Relaxed structures: I4/mcm SrS2(112) on P63/mmc MoS2(0001)

2 cells of SrS2(112) on 11 of MoS2(0001), with [1-10] along [5-4-10]; the film is strained by +1.1% and −4.5% in the plane and +1.0% along its normal. The learned potential PET-MAD placed the film on the substrate, for up to three pairs of terminations. DFT then relaxed up to 6 Å on each side of the interface, with the rest of the substrate held and the rest of the film rigid, and the same atoms of each slab alone.

The strained slab of I4/mcm SrS2(112) alone (56 S and 28 Sr atoms), relaxed in r2SCAN+rVV10:
84
Lattice="-1.5874 8.2483 0 -11.1117 -2.7494 0 0 0 32" pbc="T T F"
S -8.367 2.849 6.585
S -2.811 4.224 6.585
S -8.572 -0.403 7.304
S -3.017 0.971 7.304
Sr -11.6 -0.081 7.418
Sr -6.044 1.294 7.418
Sr -7.021 5.353 7.427
S -9.991 5.736 7.388
Sr -1.465 6.728 7.426
S -4.435 7.11 7.388
S -9.94 2.535 7.966
S -4.384 3.909 7.966
S -10.821 -2.126 9.517
S -5.265 -0.751 9.517
Sr -9.165 0.492 10.18
Sr -3.609 1.867 10.18
S -6.59 2.184 10.224
S -1.034 3.559 10.225
S -6.952 4.257 10.229
Sr -9.958 4.6 10.221
S -1.396 5.632 10.229
Sr -4.402 5.975 10.221
S -6.778 -1.078 10.951
S -1.222 0.297 10.951
S -9.126 2.609 12.417
S -3.57 3.983 12.417
S -9.286 -0.67 13.119
S -3.73 0.705 13.119
Sr -6.707 1.036 13.108
Sr -1.151 2.411 13.108
Sr -7.521 5.183 13.11
S -10.496 5.519 13.102
Sr -1.965 6.558 13.11
S -4.941 6.894 13.102
S -10.662 2.236 13.808
S -5.107 3.611 13.808
S -5.893 -0.912 15.306
S -0.337 0.463 15.306
Sr -9.844 0.288 15.999
Sr -4.288 1.663 15.999
S -7.264 1.998 15.991
S -1.708 3.373 15.991
S -7.641 4.058 16.008
Sr -10.618 4.389 15.998
S -2.085 5.433 16.008
Sr -5.062 5.764 15.998
S -7.429 -1.284 16.697
S -1.874 0.091 16.697
S -9.803 2.441 18.195
S -4.247 3.816 18.195
S -9.964 -0.837 18.897
S -4.408 0.537 18.897
Sr -7.385 0.869 18.887
Sr -1.829 2.243 18.887
Sr -8.198 5.016 18.888
S -11.174 5.351 18.88
Sr -2.643 6.39 18.888
S -5.618 6.726 18.88
S -11.34 2.069 19.586
S -5.784 3.443 19.586
S -6.545 -1.103 21.052
S -0.989 0.272 21.052
Sr -10.509 0.081 21.781
Sr -4.953 1.456 21.781
S -7.95 1.799 21.767
S -2.394 3.174 21.767
S -8.316 3.865 21.776
Sr -11.29 4.196 21.791
S -2.761 5.24 21.776
Sr -5.735 5.571 21.791
S -8.053 -1.459 22.483
S -2.497 -0.084 22.483
S -10.552 2.175 24.027
S -4.996 3.55 24.027
Sr -7.946 0.713 24.579
Sr -2.39 2.088 24.579
Sr -8.814 4.764 24.579
Sr -3.258 6.139 24.579
S -10.53 -1.057 24.66
S -4.975 0.317 24.66
S -11.829 5.103 24.669
S -6.273 6.478 24.669
S -6.513 3.18 25.444
S -0.957 4.555 25.444
